Relaxed crystal structures

KPH2 (P21/m), relaxed in r2SCAN+rVV10:
{"group": "P2_1/m", "cell": {"a": 5.328, "b": 4.295, "c": 6.887, "beta": 96.11}, "sites": [["K", "2e", 0.2484, 0.25, 0.2635], ["P", "2e", 0.2432, 0.25, 0.7425], ["H", "4f", 0.2925, 0.0099, 0.8847]]}

LiPH2 (Fddd), relaxed in r2SCAN+rVV10:
{"group": "Fddd", "origin": 1, "cell": {"a": 7.933, "b": 13.315, "c": 8.296}, "sites": [["Li", "16f", 0, 0.123, 0], ["P", "16g", 0, 0, 0.2414], ["H", "32h", -0.1167, 0.0374, 0.3559]]}

AuPH2 (P4222), relaxed in r2SCAN+rVV10:
{"group": "P4_222", "cell": {"a": 5.887, "c": 7.107}, "sites": [["Au", "4j", 0.2508, 0, 0], ["P", "4n", 0.2561, 0.2561, 0.25], ["H", "8p", 0.4786, 0.2595, 0.326]]}

AuPH2 (R32), relaxed in r2SCAN+rVV10:
{"group": "R32", "cell": {"a": 8.512, "c": 11.001}, "sites": [["Au", "9d", 0.2125, 0, 0], ["P", "9e", 0.5254, 0, 0.5], ["H", "18f", 0.6983, 0.1255, 0.547]]}

AuPH2 (I-42d), relaxed in r2SCAN+rVV10:
{"group": "I-42d", "cell": {"a": 7.441, "c": 11.205}, "sites": [["Au", "8c", 0, 0, 0.1312], ["P", "8d", 0.185, 0.25, 0.125], ["H", "16e", 0.3088, 0.2635, 0.2207]]}

CuPH2 (P4222), relaxed in r2SCAN+rVV10:
{"group": "P4_222", "cell": {"a": 5.437, "c": 6.926}, "sites": [["Cu", "4j", 0.2491, 0, 0], ["P", "4n", 0.2505, 0.2505, 0.25], ["H", "8p", 0.4928, 0.2547, 0.3262]]}

AuPF2 (I-42d), relaxed in r2SCAN+rVV10:
{"group": "I-42d", "cell": {"a": 7.921, "c": 11.926}, "sites": [["Au", "8c", 0, 0, 0.1198], ["P", "8d", 0.1499, 0.25, 0.125], ["F", "16e", 0.2812, 0.2436, 0.2252]]}

AuPH2 (P41), relaxed in r2SCAN+rVV10:
{"group": "P4_1", "cell": {"a": 5.239, "c": 8.917}, "sites": [["Au", "4a", 0.2824, 0.3266, 0.125], ["P", "4a", 0.5369, 0.0657, -0.0237], ["H", "4a", 0.7845, 0.0165, 0.0331], ["H", "4a", 0.6103, 0.2125, -0.1493]]}

AuPH2 (P3121), relaxed in r2SCAN+rVV10:
{"group": "P3_121", "cell": {"a": 6.154, "c": 11.034}, "sites": [["Au", "3a", 0.6604, 0, "1/3"], ["Au", "3a", 0.1553, 0, "1/3"], ["P", "6c", 0.6444, -0.0235, 0.5442], ["H", "6c", 0.4913, -0.2807, 0.5734], ["H", "6c", 0.4763, 0.056, 0.5829]]}

CsPH2 (Amm2), relaxed in r2SCAN+rVV10:
{"group": "Amm2", "cell": {"a": 4.912, "b": 5.976, "c": 5.861}, "sites": [["Cs", "2a", 0, 0, 0], ["P", "2b", 0.5, 0, 0.4933], ["H", "4e", 0.5, 0.1726, 0.6629]]}

NaPH2 (P21/m), relaxed in r2SCAN+rVV10:
{"group": "P2_1/m", "cell": {"a": 4.781, "b": 3.991, "c": 6.302, "beta": 96.65}, "sites": [["Na", "2e", 0.2836, 0.25, 0.2753], ["P", "2e", 0.208, 0.25, 0.7326], ["H", "4f", 0.2655, -0.0056, 0.8894]]}
